Relaxed structures from a DFT study of a 3-layer stack of MoSe2 in AbA BcB CaC stacking; sites lettered from the bottom, anions in capitals

They can include metastable forms, forms that only their symmetry keeps from distorting, and reference structures, such as a clean host or a free molecule. Many lattices were held, and may come from another functional.

A free-standing sheet (3 Mo and 6 Se atoms), relaxed in r2SCAN+rVV10:
9
Lattice="2.8598 -1.6511 0 2.8598 1.6511 0 0 0 31" pbc="T T F"
Se 0 0 7.269
Mo 1.907 0 8.929
Se 0 0 10.591
Se 1.907 0 13.839
Mo 3.813 0 15.499
Se 1.907 0 17.162
Se 3.813 0 20.41
Mo 0 0 22.071
Se 3.813 0 23.732

A free-standing sheet (3 Mo and 6 Se atoms), relaxed in rev-vdW-DF2:
9
Lattice="2.8525 -1.6469 0 2.8525 1.6469 0 0 0 31" pbc="T T F"
Se 0 0 7.304
Mo 1.902 0 8.982
Se 0 0 10.663
Se 1.902 0 13.82
Mo 3.803 0 15.499
Se 1.902 0 17.18
Se 3.803 0 20.338
Mo 0 0 22.017
Se 3.803 0 23.696

A free-standing sheet (3 Mo and 6 Se atoms), relaxed in LDA:
9
Lattice="2.8095 -1.6221 0 2.8095 1.6221 0 0 0 31" pbc="T T F"
Se 0 0 7.47
Mo 1.873 0 9.13
Se 0 0 10.796
Se 1.873 0 13.836
Mo 3.746 0 15.499
Se 1.873 0 17.164
Se 3.746 0 20.205
Mo 0 0 21.869
Se 3.746 0 23.531
